Relaxed structures from a DFT study of one H2O molecule in amorphous SiO2 with one OH group to six Si (modelled as Si36O75H6)

They can include metastable forms, forms that only their symmetry keeps from distorting, and reference structures, such as a clean host or a free molecule. Many lattices were held, and may come from another functional. Learned potentials proposed many of the starting structures, and made any amorphous part.

A cell of the film with one added H2O (8 H, 76 O and 36 Si atoms), relaxed in r2SCAN+rVV10:
120
Lattice="11.9688 -0.2539 -0.1469 -0.2523 11.9555 0.0988 -0.1467 0.0987 11.6706" pbc="T T T"
Si 11.321 1.63 -0.045
O 3.481 0.83 0.067
O 7.767 3.167 0.102
O 1.568 4.661 0.056
O 5.155 3.31 0.305
Si 8.044 4.767 0.33
O 0.933 1.611 0.372
Si -0.01 4.693 0.395
Si 4.97 9.145 0.357
O 6.607 5.475 0.581
O 4.892 10.76 0.656
Si 5.127 4.845 0.838
H 0.388 7.978 1.238
O 10.607 1.223 1.34
O 8.824 8.865 1.28
O 9.032 5.088 1.57
O 5.426 8.363 1.683
O 11.583 4.298 1.82
O 0.309 7.867 2.202
H 6.197 8.616 2.21
H 5.635 0.062 2.255
O 4.731 4.865 2.379
Si 10.819 0.202 2.575
O 5.404 0.951 2.559
Si 10.156 4.546 2.582
H 0.973 8.469 2.582
O 9.4 11.062 2.599
O 0.035 11.653 2.733
Si 9.104 9.471 2.762
O 2.841 0.308 2.898
H 10.942 8.19 2.98
O 9.543 3.195 3.251
Si 4.112 1.135 3.518
O 10.277 8.687 3.518
O 7.7 9.41 3.598
Si 1.36 11.421 3.616
O 3.825 2.716 3.68
Si 4.556 4.173 3.82
O 10.513 5.542 3.809
O 1.713 9.806 3.809
O 10.677 0.999 4.006
O 6.032 4.038 4.454
Si 10.144 2.439 4.55
O 3.613 5.185 4.651
O 1.044 5.58 4.917
O 4.051 9.761 4.945
O 1.335 0.036 5.001
O 4.368 0.488 4.999
Si 11.463 5.059 5.041
Si 2.551 9.19 5.104
Si 7.563 10.038 5.103
H 9.226 11.635 5.143
O 11.275 3.43 5.176
O 6.297 11.031 5.186
O 2.597 7.597 5.263
H 6.211 3.738 5.357
Si 2.497 5.982 5.468
O 8.902 10.817 5.544
Si 4.753 11.056 5.627
O 9.051 2.158 5.719
O 7.365 8.827 6.148
O 11.015 5.89 6.353
O 1.879 9.866 6.444
Si 0.989 11.242 6.52
O 11.44 10.55 6.629
O 2.674 5.54 7.031
Si 8.6 2.84 7.128
O 6.999 3.119 7.086
O 8.507 6.66 7.098
O 4.501 10.915 7.219
O 9.346 4.227 7.353
Si 9.808 5.753 7.419
Si 8.172 8.21 7.393
O 1.762 0.337 7.525
O 1.91 3.04 7.478
O 4.484 3.646 7.584
O 9.596 8.933 7.619
Si 2.981 4.197 7.894
Si 10.527 10.194 7.901
O 5.536 1.223 8.017
O 11.633 1.556 8.058
Si 5.765 2.806 8.099
Si 1.291 1.734 8.204
H 2.245 9.143 8.314
O 9.666 11.478 8.347
O 9.002 1.908 8.389
Si 5.083 11.64 8.533
O 7.277 8.38 8.728
Si 10.277 0.995 8.78
O 10.391 6.144 8.868
O 6.468 10.905 8.929
O 11.552 9.845 9.106
O 2.634 9.232 9.195
O 2.858 4.487 9.478
O 6.152 3.212 9.609
O 1.888 1.721 9.696
Si 6.931 9.589 9.748
O 4.133 11.597 9.842
O 2.057 6.836 10.19
O 10.548 0.913 10.376
Si 9.947 6.337 10.401
Si 2.246 8.398 10.514
O 8.239 10.044 10.588
O 8.613 5.461 10.679
O 9.638 7.874 10.72
Si 2.553 5.421 10.759
O 5.804 9.038 10.755
Si 0.021 10.201 10.798
O 1.056 11.402 11.017
Si 1.852 0.948 11.109
O 5.988 1.121 11.243
Si 6.214 2.716 11.155
O 11.031 3.289 11.22
O 0.815 8.844 11.173
Si 4.675 0.162 11.259
O 11.182 5.9 11.34
Si 9.301 9.241 11.491
O 3.881 5.713 11.624
O 3.362 8.691 11.636
O 10.689 10.082 11.614

A cell of the film with one added H2O (8 H, 76 O and 36 Si atoms), relaxed in r2SCAN+rVV10:
120
Lattice="11.9688 -0.2539 -0.1469 -0.2523 11.9555 0.0988 -0.1467 0.0987 11.6706" pbc="T T T"
Si 11.321 1.578 -0.032
O 10.799 9.941 -0.04
O 3.479 0.787 0.101
O 7.799 3.146 0.168
O 5.19 3.317 0.294
Si 0.042 4.667 0.321
Si 8.093 4.762 0.298
Si 4.939 9.065 0.331
O 0.923 1.552 0.402
O 6.659 5.474 0.545
O 4.914 10.674 0.556
Si 5.174 4.853 0.821
O 10.565 1.178 1.338
O 8.76 8.893 1.318
O 9.098 5.14 1.523
O 5.394 8.308 1.677
O 11.672 4.389 1.768
H 8.087 1.946 2.34
H 6.052 8.695 2.272
O 5.209 0.82 2.412
O 4.828 4.847 2.378
Si 10.254 4.64 2.525
Si 10.81 0.187 2.604
H 6.152 1.031 2.642
O 9.381 11.06 2.68
Si 8.997 9.496 2.803
O -0.014 11.592 2.755
O 2.737 0.298 2.868
O 7.579 1.599 3.091
O 9.642 3.315 3.233
Si 4.014 1.13 3.433
H 7.279 2.392 3.578
O 3.698 2.728 3.578
H 10.24 7.733 3.571
O 10.155 8.698 3.597
O 7.57 9.476 3.604
Si 1.32 11.36 3.626
O 10.632 5.67 3.739
Si 4.538 4.108 3.777
O 1.702 9.77 3.837
O 10.737 1.078 3.981
O 6.004 3.758 4.415
Si 10.215 2.509 4.526
O 3.715 5.179 4.657
O 4.319 0.569 4.946
O 1.135 5.63 4.9
Si 11.548 5.14 5.008
O 4.043 9.824 4.959
O 11.334 3.523 5.14
Si 2.565 9.188 5.113
Si 7.477 10.108 5.115
O 1.064 11.953 5.112
O 2.715 7.596 5.306
O 6.257 11.142 5.25
H 8.993 11.785 5.257
H 6.156 3.691 5.371
Si 2.598 5.985 5.479
O 8.845 10.868 5.517
Si 4.693 11.152 5.622
O 9.117 2.243 5.697
O 7.294 8.876 6.144
O 11.058 5.987 6.293
O 1.864 9.826 6.463
Si 0.976 11.204 6.531
O 11.422 10.525 6.635
O 8.524 6.701 6.948
O 2.754 5.478 7.022
Si 8.673 2.914 7.119
O 7.073 3.199 7.089
O 4.411 11.038 7.212
O 9.434 4.296 7.32
Si 9.834 5.841 7.346
Si 8.134 8.221 7.348
O 1.752 0.295 7.541
O 1.969 2.992 7.507
O 4.551 3.561 7.58
O 9.532 8.975 7.607
Si 3.058 4.138 7.894
Si 10.484 10.217 7.901
O 5.771 1.192 8.019
O 11.661 1.565 8.062
Si 5.869 2.786 8.109
Si 1.317 1.695 8.228
H 2.279 9.172 8.294
O 9.636 11.528 8.301
O 9.06 1.984 8.383
Si 5.1 11.646 8.534
O 7.263 8.269 8.707
Si 10.297 1.017 8.77
O 10.354 6.284 8.801
O 6.398 10.759 8.907
O 11.477 9.874 9.127
O 2.662 9.213 9.182
O 2.975 4.453 9.474
O 6.231 3.201 9.626
O 1.877 1.675 9.733
Si 6.886 9.464 9.742
O 4.147 11.714 9.832
O 2.085 6.793 10.131
O 10.547 0.892 10.368
Si 9.957 6.324 10.359
Si 2.223 8.364 10.479
O 8.664 5.371 10.614
O 8.196 9.955 10.57
Si 2.61 5.403 10.727
O 5.781 8.87 10.742
O 9.588 7.8 10.833
Si -0.012 10.156 10.812
Si 1.853 0.886 11.142
O 0.775 8.783 11.091
O 1.038 11.346 11.05
Si 6.249 2.698 11.171
O 11.235 5.839 11.205
Si 4.697 0.149 11.299
O 6.018 1.113 11.294
O 11.042 3.243 11.251
Si 9.259 9.208 11.524
O 3.907 5.718 11.635
O 3.324 8.626 11.623
O 1.47 4.703 11.661

A cell of the film with one added H2O (8 H, 76 O and 36 Si atoms), relaxed in r2SCAN+rVV10:
120
Lattice="11.9688 -0.2539 -0.1469 -0.2523 11.9555 0.0988 -0.1467 0.0987 11.6706" pbc="T T T"
Si 11.337 1.613 -0.046
O 10.828 9.928 -0.009
O 3.473 0.747 0.141
O 7.753 3.132 0.117
O 5.142 3.298 0.308
Si -0.009 4.695 0.341
Si 8.044 4.734 0.281
O 0.954 1.628 0.354
Si 4.995 9.072 0.366
O 6.613 5.461 0.524
O 4.936 10.689 0.709
Si 5.128 4.848 0.795
O 10.627 1.205 1.342
O 8.715 8.945 1.286
O 9.034 5.086 1.515
O 5.344 8.213 1.659
O 11.601 4.357 1.782
H 6.17 7.903 2.071
O 4.77 4.905 2.349
H 5.69 -0.015 2.354
Si 10.166 4.577 2.53
Si 10.899 0.21 2.588
O 5.498 0.883 2.663
O 9.542 11.018 2.669
O 0.13 11.715 2.723
Si 8.995 9.503 2.781
O 2.9 0.372 2.943
O 9.566 3.241 3.235
O 7.243 6.923 3.36
Si 4.187 1.139 3.579
H 6.978 6.011 3.568
H 10.009 7.631 3.573
O 10.068 8.599 3.578
O 7.589 9.676 3.593
Si 1.431 11.445 3.63
O 3.982 2.737 3.709
O 10.513 5.62 3.742
Si 4.59 4.237 3.798
O 1.805 9.85 3.801
O 10.734 1.05 3.996
H 7.091 7.418 4.179
Si 10.179 2.482 4.53
O 6.076 4.279 4.461
O 3.57 5.194 4.589
O 1.024 5.7 4.897
O 1.345 0.037 5.017
Si 11.451 5.138 5.005
O 4.129 9.797 4.977
O 4.353 0.526 5.086
O 11.289 3.512 5.136
Si 2.619 9.215 5.081
Si 7.558 10.189 5.136
H 9.294 11.697 5.181
H 6.263 3.895 5.332
O 2.687 7.621 5.255
Si 2.504 6.019 5.445
O 6.317 11.178 5.381
O 8.928 10.901 5.587
O 9.093 2.195 5.704
Si 4.749 11.099 5.718
O 7.379 8.871 6.066
O 10.951 5.961 6.299
O 1.916 9.854 6.426
Si 1.02 11.22 6.525
O 11.477 10.514 6.651
O 2.678 5.516 6.988
O 8.447 6.7 7.019
Si 8.624 2.851 7.122
O 7.013 3.059 7.091
O 9.307 4.277 7.317
Si 8.147 8.255 7.343
O 4.441 10.903 7.292
Si 9.751 5.808 7.373
O 1.796 0.3 7.544
O 1.97 2.998 7.47
O 4.528 3.672 7.568
O 9.573 8.955 7.587
Si 3.009 4.188 7.866
Si 10.528 10.193 7.906
O 5.469 1.214 8.058
O 11.701 1.554 8.098
Si 5.769 2.785 8.108
Si 1.358 1.702 8.226
H 2.237 9.124 8.254
O 9.689 11.506 8.314
O 9.076 1.95 8.383
Si 5.044 11.631 8.592
O 7.243 8.419 8.669
Si 10.324 1.002 8.78
O 10.319 6.233 8.817
O 6.451 10.925 8.963
O 2.601 9.244 9.142
O 11.488 9.815 9.146
O 2.872 4.487 9.445
O 6.158 3.177 9.622
O 1.981 1.688 9.71
Si 6.942 9.596 9.745
O 4.119 11.552 9.912
O 2.076 6.842 10.129
O 10.558 0.893 10.38
Si 9.909 6.333 10.37
Si 2.241 8.411 10.47
O 8.28 10.048 10.535
O 8.613 5.386 10.614
Si 2.555 5.433 10.713
O 9.54 7.824 10.802
O 5.875 9.003 10.788
Si 0.004 10.164 10.827
O 1.006 11.401 11.015
Si 1.87 0.914 11.125
Si 6.198 2.679 11.171
O 11.023 3.271 11.223
O 0.825 8.826 11.154
Si 4.678 0.094 11.333
O 5.968 1.089 11.292
O 11.174 5.876 11.252
Si 9.27 9.237 11.515
O 3.878 5.71 11.59
O 3.383 8.715 11.555
O 1.421 4.765 11.676

A cell of the film with one added H2O (8 H, 76 O and 36 Si atoms), relaxed in r2SCAN+rVV10:
120
Lattice="11.9688 -0.2539 -0.1469 -0.2523 11.9555 0.0988 -0.1467 0.0987 11.6706" pbc="T T T"
Si 11.302 1.61 -0.044
O 10.852 9.971 -0.023
O 3.476 0.847 0.066
O 7.781 3.168 0.08
O 5.174 3.31 0.317
Si 8.064 4.769 0.291
O 0.914 1.604 0.381
Si 0.015 4.675 0.375
Si 4.965 9.16 0.357
O 6.628 5.479 0.547
O 4.882 10.774 0.656
Si 5.15 4.849 0.829
O 10.571 1.169 1.326
O 8.819 8.846 1.286
O 9.055 5.106 1.531
O 5.358 8.374 1.707
O 11.612 4.308 1.809
H 3.043 7.048 1.968
H 1.736 7.842 2.021
O 2.093 6.949 2.135
H 5.626 0.059 2.24
H 6.106 8.631 2.267
O 4.778 4.902 2.377
Si 10.178 4.563 2.541
Si 10.847 0.187 2.581
O 5.437 0.948 2.573
O 9.49 10.983 2.669
O 0.08 11.692 2.727
Si 9.088 9.423 2.778
O 2.871 0.332 2.911
O 9.549 3.236 3.234
Si 4.142 1.154 3.526
O 10.246 8.601 3.542
H 10.279 7.631 3.558
O 7.661 9.412 3.585
Si 1.392 11.434 3.622
O 3.869 2.739 3.67
O 10.537 5.611 3.749
Si 4.58 4.203 3.816
O 1.741 9.832 3.808
O 10.677 1.025 3.987
Si 10.146 2.465 4.528
O 6.049 4.085 4.473
O 3.617 5.207 4.627
O 1.043 5.625 4.922
O 4.076 9.783 4.94
O 1.338 0.053 5.005
O 4.389 0.516 5.015
Si 11.466 5.101 5.015
O 11.268 3.479 5.137
Si 2.569 9.209 5.092
Si 7.557 10.044 5.098
H 9.22 11.635 5.14
O 6.314 11.058 5.198
O 2.633 7.622 5.294
H 6.213 3.772 5.374
Si 2.511 6.01 5.451
O 8.915 10.8 5.519
Si 4.765 11.075 5.634
O 9.061 2.184 5.703
O 7.364 8.83 6.141
O 10.969 5.942 6.301
O 1.905 9.886 6.44
Si 1.003 11.25 6.521
O 11.459 10.539 6.637
O 2.688 5.539 7.009
Si 8.611 2.857 7.119
O 7.011 3.135 7.082
O 8.486 6.67 7.107
O 4.522 10.923 7.225
O 9.363 4.242 7.343
Si 9.8 5.776 7.406
Si 8.165 8.225 7.398
O 1.767 0.346 7.531
O 1.916 3.049 7.482
O 4.494 3.637 7.549
O 9.594 8.94 7.614
Si 2.999 4.203 7.876
Si 10.531 10.198 7.904
O 5.562 1.228 8.024
O 11.635 1.568 8.047
Si 5.773 2.814 8.09
Si 1.294 1.743 8.206
H 2.26 9.126 8.289
O 9.663 11.491 8.315
O 9.009 1.921 8.377
Si 5.094 11.648 8.542
O 7.273 8.4 8.733
Si 10.281 1.001 8.764
O 10.412 6.17 8.842
O 6.475 10.918 8.963
O 11.528 9.861 9.13
O 2.645 9.209 9.171
O 2.916 4.496 9.461
O 6.142 3.229 9.604
O 1.871 1.734 9.706
Si 6.952 9.601 9.77
O 4.126 11.606 9.84
O 2.065 6.821 10.181
O 10.545 0.905 10.36
Si 9.975 6.335 10.383
Si 2.242 8.388 10.495
O 8.637 5.453 10.638
O 8.274 10.045 10.592
Si 2.567 5.411 10.748
O 9.649 7.862 10.73
O 5.849 9.045 10.8
Si 0.03 10.193 10.816
O 1.059 11.404 11.023
Si 1.841 0.953 11.115
Si 6.22 2.721 11.145
O 5.986 1.127 11.233
O 11.007 3.274 11.245
O 0.83 8.843 11.16
Si 4.666 0.175 11.255
O 11.204 5.876 11.312
Si 9.323 9.229 11.503
O 3.886 5.709 11.631
O 3.378 8.694 11.601
O 1.431 4.689 11.662

A cell of the film with one added H2O (8 H, 76 O and 36 Si atoms), relaxed in r2SCAN+rVV10:
120
Lattice="11.9688 -0.2539 -0.1469 -0.2523 11.9555 0.0988 -0.1467 0.0987 11.6706" pbc="T T T"
Si 11.332 1.624 -0.011
O 1.6 4.676 0.048
O 3.506 0.794 0.096
O 7.789 3.207 0.086
O 5.187 3.356 0.329
Si 8.082 4.798 0.298
O 0.941 1.6 0.416
Si 0.023 4.707 0.384
Si 4.939 9.13 0.411
O 6.647 5.525 0.564
O 5.059 10.778 0.551
Si 5.159 4.891 0.847
H 6.515 7.646 0.988
O 8.902 8.791 1.341
O 10.595 1.211 1.364
O 5.813 8.163 1.403
O 9.066 5.133 1.543
O 11.625 4.358 1.822
H 5.597 0.027 2.226
O 4.048 9.408 2.307
O 4.8 4.924 2.398
H 3.088 9.345 2.43
O 5.413 0.924 2.545
Si 10.829 0.203 2.606
Si 10.185 4.589 2.558
O 9.47 11.005 2.662
Si 9.123 9.43 2.816
O 0.056 11.694 2.776
O 2.833 0.36 2.914
H 4.484 8.796 2.919
O 9.561 3.258 3.244
Si 4.135 1.154 3.509
H 10.372 7.712 3.613
O 10.334 8.681 3.585
O 3.892 2.748 3.669
O 7.737 9.396 3.658
Si 1.375 11.467 3.663
Si 4.596 4.214 3.832
O 10.547 5.626 3.774
O 1.733 9.857 3.866
O 10.654 1.034 4.017
Si 10.136 2.482 4.547
O 6.057 4.106 4.499
O 3.624 5.229 4.636
O 1.059 5.598 4.899
O 1.353 0.088 5.047
O 4.365 0.501 4.991
Si 11.477 5.103 5.03
O 4.026 9.745 5.066
Si 7.557 10.06 5.129
O 11.268 3.485 5.158
Si 2.506 9.219 5.188
O 6.273 11.032 5.151
H 9.211 11.665 5.171
O 2.567 7.619 5.302
H 6.231 3.812 5.405
Si 2.506 5.999 5.479
O 8.86 10.879 5.609
Si 4.749 11.079 5.644
O 9.047 2.221 5.721
O 7.338 8.872 6.199
O 11.021 5.966 6.315
O 1.801 9.886 6.505
O 11.387 10.654 6.632
Si 0.956 11.293 6.561
O 2.68 5.533 7.03
Si 8.622 2.909 7.137
O 7.029 3.232 7.102
O 8.524 6.707 7.092
O 4.516 10.986 7.234
O 9.405 4.279 7.342
Si 9.833 5.815 7.407
Si 8.167 8.249 7.426
O 1.903 3.057 7.529
O 1.754 0.36 7.577
O 4.487 3.634 7.564
O 9.591 8.98 7.631
Si 2.999 4.202 7.909
Si 10.493 10.262 7.913
O 5.673 1.261 8.009
O 11.629 1.579 8.099
Si 5.798 2.853 8.099
Si 1.287 1.753 8.262
H 2.196 9.212 8.314
O 9.01 1.979 8.404
O 9.614 11.527 8.382
Si 5.136 11.69 8.537
Si 10.261 1.036 8.811
O 10.434 6.203 8.848
O 7.292 8.377 8.77
O 6.489 10.91 8.946
O 11.545 9.934 9.096
O 2.627 9.256 9.178
O 2.921 4.511 9.491
O 6.142 3.292 9.611
O 1.885 1.739 9.753
Si 6.861 9.569 9.787
O 4.135 11.701 9.802
O 2.078 6.853 10.172
O 10.534 0.94 10.404
Si 9.984 6.372 10.383
Si 2.223 8.428 10.496
O 8.648 5.485 10.646
O 9.65 7.896 10.718
O 5.644 9.017 10.656
O 8.135 9.996 10.705
Si 2.586 5.456 10.759
Si 0.002 10.213 10.799
Si 6.226 2.766 11.146
O 0.77 8.839 11.115
O 1.052 11.399 11.057
Si 4.721 0.18 11.235
Si 1.869 0.934 11.153
O 6.005 1.18 11.217
O 11.053 3.288 11.262
O 11.205 5.901 11.318
Si 9.29 9.238 11.526
O 3.9 5.754 11.648
O 3.31 8.735 11.635
O 10.655 10.119 11.598

A cell of the film with one added H2O (8 H, 76 O and 36 Si atoms), relaxed in r2SCAN+rVV10:
120
Lattice="11.9688 -0.2539 -0.1469 -0.2523 11.9555 0.0988 -0.1467 0.0987 11.6706" pbc="T T T"
O 3.35 0.904 -0.001
Si 11.136 1.552 -0.016
O 3.856 5.533 0.011
O 3.447 8.382 0.025
O 7.636 3.167 0.081
O 5.033 3.264 0.282
Si 11.81 4.369 0.27
Si 4.841 9.13 0.287
O 0.758 1.587 0.382
Si 7.904 4.761 0.358
O 4.598 10.719 0.517
O 6.454 5.451 0.651
Si 4.976 4.766 0.87
H 7.028 11.621 1.127
O 10.43 1.035 1.344
O 8.97 8.674 1.365
O 8.902 5.049 1.605
H 6.064 7.853 1.727
O 5.571 8.679 1.662
O 11.487 4.281 1.864
H 6.597 10.49 2.099
O 6.971 11.39 2.066
O 4.597 4.77 2.411
H 6.093 0.513 2.512
Si 10.852 0.113 2.614
Si 10.043 4.5 2.595
O 5.452 1.253 2.678
O 0.158 11.822 2.714
O 9.703 10.758 2.795
Si 9.262 9.215 2.871
O 2.937 0.368 2.96
O 9.446 3.145 3.249
Si 4.174 1.199 3.638
H 10.381 7.4 3.649
O 10.431 8.369 3.588
Si 1.428 11.505 3.647
O 7.864 9.179 3.699
O 10.406 5.519 3.828
Si 4.469 4.208 3.918
O 1.699 9.894 3.853
O 10.594 0.947 4.012
O 3.758 2.742 3.953
Si 10.041 2.378 4.547
O 5.963 4.199 4.524
O 3.524 5.291 4.654
O 0.938 5.549 4.94
O 1.332 0.118 5.029
O 4.016 9.668 4.986
O 6.291 10.878 5.044
O 4.434 0.418 5.054
Si 11.366 5.003 5.071
Si 2.474 9.217 5.133
Si 7.588 9.929 5.114
H 9.277 11.491 5.114
O 11.167 3.383 5.167
O 2.408 7.625 5.321
H 6.175 3.861 5.407
Si 2.38 6.013 5.499
O 8.853 10.789 5.625
Si 4.788 10.947 5.606
O 8.928 2.131 5.699
O 7.323 8.791 6.229
O 10.896 5.837 6.372
O 1.855 9.932 6.486
Si 0.949 11.292 6.528
O 11.391 10.589 6.607
O 2.577 5.535 7.049
Si 8.485 2.793 7.118
O 6.904 3.175 7.078
O 8.421 6.603 7.193
O 4.626 10.802 7.213
O 9.285 4.143 7.396
Si 8.163 8.179 7.449
O 1.735 3.072 7.477
Si 9.718 5.677 7.471
O 1.672 0.373 7.57
O 4.346 3.577 7.562
O 9.63 8.844 7.574
O 5.547 1.189 7.907
Si 2.863 4.176 7.892
Si 10.509 10.144 7.878
O 11.465 1.518 8.024
Si 5.662 2.778 8.057
Si 1.128 1.76 8.205
O 8.833 1.792 8.344
H 2.239 9.174 8.398
O 9.589 11.367 8.393
Si 5.085 11.634 8.508
Si 10.133 0.922 8.764
O 7.327 8.428 8.805
O 10.318 6.035 8.92
O 11.555 9.799 9.066
O 6.452 10.957 9.059
O 2.668 9.125 9.263
O 2.783 4.451 9.482
O 6.017 3.145 9.587
O 1.67 1.806 9.714
O 4.028 11.694 9.736
Si 6.876 9.595 9.822
O 1.892 6.76 10.222
O 10.381 0.892 10.363
Si 9.844 6.319 10.431
Si 2.163 8.311 10.558
O 8.46 5.519 10.731
O 9.597 7.884 10.659
O 5.647 8.994 10.672
Si 2.409 5.347 10.771
O 8.084 9.998 10.825
Si -0.022 10.181 10.775
O 0.976 11.42 10.967
Si 1.698 0.983 11.096
Si 6.093 2.678 11.138
Si 4.505 0.176 11.189
O 0.769 8.849 11.189
O 5.876 1.077 11.268
O 10.804 3.229 11.324
O 11.035 5.846 11.404
Si 9.281 9.189 11.548
O 10.629 10.094 11.565
O 1.255 4.645 11.689

A cell of the film (6 H, 75 O and 36 Si atoms), relaxed in r2SCAN+rVV10:
117
Lattice="11.9688 -0.2539 -0.1469 -0.2523 11.9555 0.0988 -0.1467 0.0987 11.6706" pbc="T T T"
Si 11.293 1.595 -0.052
O 10.859 9.968 -0.045
O 3.468 0.844 0.064
O 7.775 3.169 0.074
O 5.168 3.304 0.324
Si 8.048 4.771 0.28
O 0.906 1.596 0.371
Si -0.011 4.666 0.355
Si 4.975 9.15 0.369
O 6.614 5.478 0.54
O 4.869 10.768 0.654
Si 5.14 4.845 0.837
O 10.567 1.165 1.323
O 8.846 8.835 1.288
O 9.043 5.108 1.518
O 5.44 8.394 1.706
O 11.6 4.317 1.795
H 5.633 0.067 2.248
H 6.178 8.694 2.258
O 4.785 4.883 2.387
Si 10.163 4.565 2.53
Si 10.851 0.186 2.581
O 5.443 0.953 2.587
O 9.501 10.977 2.669
O 0.087 11.703 2.73
Si 9.095 9.418 2.78
O 2.877 0.333 2.915
O 9.542 3.237 3.225
Si 4.145 1.151 3.538
H 10.272 7.623 3.559
O 10.232 8.592 3.57
O 7.66 9.422 3.572
Si 1.397 11.437 3.627
O 3.871 2.735 3.691
O 10.527 5.612 3.738
Si 4.578 4.201 3.83
O 1.738 9.838 3.823
O 10.674 1.029 3.983
Si 10.139 2.467 4.521
O 6.039 4.102 4.504
O 3.593 5.204 4.621
O 1.032 5.642 4.9
O 1.347 0.061 5.011
O 4.386 0.508 5.025
Si 11.454 5.105 5.005
O 4.077 9.773 4.95
O 11.262 3.483 5.127
Si 2.567 9.211 5.097
Si 7.555 10.043 5.089
H 9.215 11.635 5.136
O 6.312 11.056 5.194
O 2.62 7.618 5.275
H 6.202 3.783 5.403
Si 2.499 6.008 5.458
O 8.912 10.8 5.515
Si 4.766 11.068 5.639
O 9.051 2.189 5.693
O 7.363 8.825 6.128
O 10.956 5.942 6.291
O 1.907 9.883 6.45
Si 1.005 11.248 6.521
O 11.457 10.541 6.624
O 2.666 5.534 7.012
Si 8.604 2.854 7.114
O 7.005 3.139 7.087
O 8.471 6.664 7.106
O 4.528 10.912 7.231
O 9.36 4.236 7.341
Si 9.787 5.773 7.399
Si 8.162 8.224 7.388
O 1.764 0.337 7.541
O 1.907 3.04 7.469
O 4.486 3.643 7.551
O 9.599 8.927 7.59
Si 2.986 4.194 7.874
Si 10.534 10.185 7.89
O 5.55 1.229 8.01
O 11.629 1.558 8.046
Si 5.764 2.813 8.09
Si 1.288 1.738 8.204
H 2.296 9.149 8.31
O 9.663 11.473 8.314
O 9.003 1.907 8.363
Si 5.093 11.651 8.543
O 7.278 8.418 8.725
Si 10.273 0.986 8.757
O 10.403 6.168 8.831
O 6.481 10.936 8.968
O 11.536 9.837 9.109
O 2.702 9.199 9.185
O 2.889 4.482 9.459
O 6.128 3.22 9.606
O 1.87 1.748 9.702
Si 6.948 9.611 9.77
O 4.122 11.616 9.836
O 2.069 6.82 10.179
O 10.53 0.894 10.355
Si 9.957 6.337 10.369
Si 2.27 8.385 10.506
O 8.619 5.456 10.626
O 8.265 10.047 10.605
Si 2.56 5.405 10.743
O 9.64 7.865 10.715
O 5.833 9.053 10.782
Si 0.039 10.183 10.796
O 1.055 11.407 10.987
Si 1.838 0.951 11.104
Si 6.21 2.715 11.149
O 0.847 8.842 11.142
O 5.981 1.121 11.241
O 10.997 3.26 11.231
Si 4.66 0.169 11.257
O 11.184 5.869 11.297
Si 9.327 9.229 11.498
O 3.869 5.69 11.636
O 3.394 8.656 11.628
O 1.416 4.716 11.681
